Relaxed structures: Hf2ZrN

Superlattices of Hf2ZrN and Hf2TiN were built with (001) interfaces. Each has n planes of Zr and then n of Ti, and n was varied. Indices refer to the conventional cell of the ordered crystal (Cmmm). Each stands free: its atoms and lattice relaxed, so the two kinds of layer share one in-plane lattice. The two pure crystals are given unstrained, in the same structure.

Hf2ZrN (Cmmm), relaxed in PBEsol (VASP):
{"group": "Cmmm", "cell": {"a": 4.784, "b": 9.032, "c": 3.177}, "sites": [["Hf", "4i", 0, 0.1614, 0], ["N", "2d", 0, 0, 0.5], ["Zr", "2c", 0, 0.5, 0.5]]}

Hf2ZrN (Cmmm), relaxed in LDA (our DFT code):
{"group": "Cmmm", "cell": {"a": 4.727, "b": 8.965, "c": 3.156}, "sites": [["Hf", "4i", 0, 0.162, 0], ["N", "2d", 0, 0, 0.5], ["Zr", "2c", 0, 0.5, 0.5]]}

Hf2ZrN (Cmmm), relaxed in HISS (our DFT code):
{"group": "Cmmm", "cell": {"a": 4.871, "b": 9.084, "c": 3.191}, "sites": [["Hf", "4i", 0, 0.1605, 0], ["N", "2d", 0, 0, 0.5], ["Zr", "2c", 0, 0.5, 0.5]]}

Hf2ZrN (Cmmm), relaxed in HSE06 (our DFT code):
{"group": "Cmmm", "cell": {"a": 4.859, "b": 9.107, "c": 3.2}, "sites": [["Hf", "4i", 0, 0.1603, 0], ["N", "2d", 0, 0, 0.5], ["Zr", "2c", 0, 0.5, 0.5]]}

Hf4ZrTiN2 (Cmmm), 1 + 1 superlattice, relaxed in PBEsol (VASP):
{"group": "Cmmm", "cell": {"a": 4.674, "b": 9.057, "c": 6.282}, "sites": [["Hf", "8n", 0, 0.1608, 0.2475], ["N", "2a", 0, 0, 0], ["N", "2d", 0, 0, 0.5], ["Ti", "2b", 0, 0.5, 0], ["Zr", "2c", 0, 0.5, 0.5]]}

Hf4ZrTiN2 (Cmmm), 1 + 1 superlattice, relaxed in LDA (our DFT code):
{"group": "Cmmm", "cell": {"a": 4.609, "b": 8.996, "c": 6.243}, "sites": [["Hf", "8n", 0, 0.1613, 0.2474], ["N", "2a", 0, 0, 0], ["N", "2d", 0, 0, 0.5], ["Ti", "2b", 0, 0.5, 0], ["Zr", "2c", 0, 0.5, 0.5]]}

Hf4ZrTiN2 (Cmmm), 1 + 1 superlattice, relaxed in HISS (our DFT code):
{"group": "Cmmm", "cell": {"a": 4.768, "b": 9.075, "c": 6.29}, "sites": [["Hf", "8n", 0, 0.1606, 0.247], ["N", "2a", 0, 0, 0], ["N", "2d", 0, 0, 0.5], ["Ti", "2b", 0, 0.5, 0], ["Zr", "2c", 0, 0.5, 0.5]]}

Hf4ZrTiN2 (Cmmm), 1 + 1 superlattice, relaxed in HSE06 (our DFT code):
{"group": "Cmmm", "cell": {"a": 4.752, "b": 9.112, "c": 6.318}, "sites": [["Hf", "8n", 0, 0.16, 0.2472], ["N", "2a", 0, 0, 0], ["N", "2d", 0, 0, 0.5], ["Ti", "2b", 0, 0.5, 0], ["Zr", "2c", 0, 0.5, 0.5]]}

Hf4ZrTiN2 (Cmmm), 2 + 2 superlattice, relaxed in r2SCAN (our DFT code):
{"group": "Cmmm", "cell": {"a": 4.752, "b": 9.088, "c": 12.638}, "sites": [["Hf", "4i", 0, 0.1619, 0], ["Hf", "4j", 0, 0.1609, 0.5], ["Hf", "8n", 0, 0.1614, 0.2465], ["N", "4k", 0, 0, 0.1227], ["N", "4k", 0, 0, 0.3724], ["Ti", "4l", 0, 0.5, 0.1218], ["Zr", "4l", 0, 0.5, 0.3723]]}

Hf4ZrTiN2 (Cmmm), 2 + 2 superlattice, relaxed in PBEsol (VASP):
{"group": "Cmmm", "cell": {"a": 4.666, "b": 9.068, "c": 12.562}, "sites": [["Hf", "4i", 0, 0.1612, 0], ["Hf", "4j", 0, 0.1602, 0.5], ["Hf", "8n", 0, 0.1608, 0.2467], ["N", "4k", 0, 0, 0.1228], ["N", "4k", 0, 0, 0.3727], ["Ti", "4l", 0, 0.5, 0.1219], ["Zr", "4l", 0, 0.5, 0.3722]]}

Hf4ZrTiN2 (Cmmm), 2 + 2 superlattice, relaxed in LDA (our DFT code):
{"group": "Cmmm", "cell": {"a": 4.603, "b": 9.001, "c": 12.486}, "sites": [["Hf", "4i", 0, 0.1619, 0], ["Hf", "4j", 0, 0.1608, 0.5], ["Hf", "8n", 0, 0.1614, 0.2466], ["N", "4k", 0, 0, 0.1227], ["N", "4k", 0, 0, 0.3727], ["Ti", "4l", 0, 0.5, 0.1218], ["Zr", "4l", 0, 0.5, 0.3721]]}

Hf4ZrTiN2 (Cmmm), 2 + 2 superlattice, relaxed in HISS (our DFT code):
{"group": "Cmmm", "cell": {"a": 4.771, "b": 9.073, "c": 12.586}, "sites": [["Hf", "4i", 0, 0.1608, 0], ["Hf", "4j", 0, 0.1601, 0.5], ["Hf", "8n", 0, 0.1606, 0.2463], ["N", "4k", 0, 0, 0.1228], ["N", "4k", 0, 0, 0.3722], ["Ti", "4l", 0, 0.5, 0.1212], ["Zr", "4l", 0, 0.5, 0.3726]]}

Hf4ZrTiN2 (Cmmm), 2 + 2 superlattice, relaxed in HSE06 (our DFT code):
{"group": "Cmmm", "cell": {"a": 4.748, "b": 9.121, "c": 12.638}, "sites": [["Hf", "4i", 0, 0.1601, 0], ["Hf", "4j", 0, 0.1596, 0.5], ["Hf", "8n", 0, 0.1599, 0.2466], ["N", "4k", 0, 0, 0.1229], ["N", "4k", 0, 0, 0.3725], ["Ti", "4l", 0, 0.5, 0.1215], ["Zr", "4l", 0, 0.5, 0.3724]]}

Hf2TiN (Cmmm), unstable to distortion according to a learned potential, relaxed in PBEsol (VASP):
{"group": "Cmmm", "cell": {"a": 4.445, "b": 9.238, "c": 3.121}, "sites": [["Hf", "4i", 0, 0.1572, 0], ["N", "2d", 0, 0, 0.5], ["Ti", "2c", 0, 0.5, 0.5]]}

Hf2TiN (Cmmm), unstable to distortion according to a learned potential, relaxed in LDA (our DFT code):
{"group": "Cmmm", "cell": {"a": 4.348, "b": 9.238, "c": 3.108}, "sites": [["Hf", "4i", 0, 0.1564, 0], ["N", "2d", 0, 0, 0.5], ["Ti", "2c", 0, 0.5, 0.5]]}

Hf2TiN (Cmmm), unstable to distortion according to a learned potential, relaxed in HISS (our DFT code):
{"group": "Cmmm", "cell": {"a": 4.58, "b": 9.151, "c": 3.111}, "sites": [["Hf", "4i", 0, 0.1587, 0], ["N", "2d", 0, 0, 0.5], ["Ti", "2c", 0, 0.5, 0.5]]}

Hf2TiN (Cmmm), unstable to distortion according to a learned potential, relaxed in HSE06 (our DFT code):
{"group": "Cmmm", "cell": {"a": 4.559, "b": 9.212, "c": 3.129}, "sites": [["Hf", "4i", 0, 0.1578, 0], ["N", "2d", 0, 0, 0.5], ["Ti", "2c", 0, 0.5, 0.5]]}
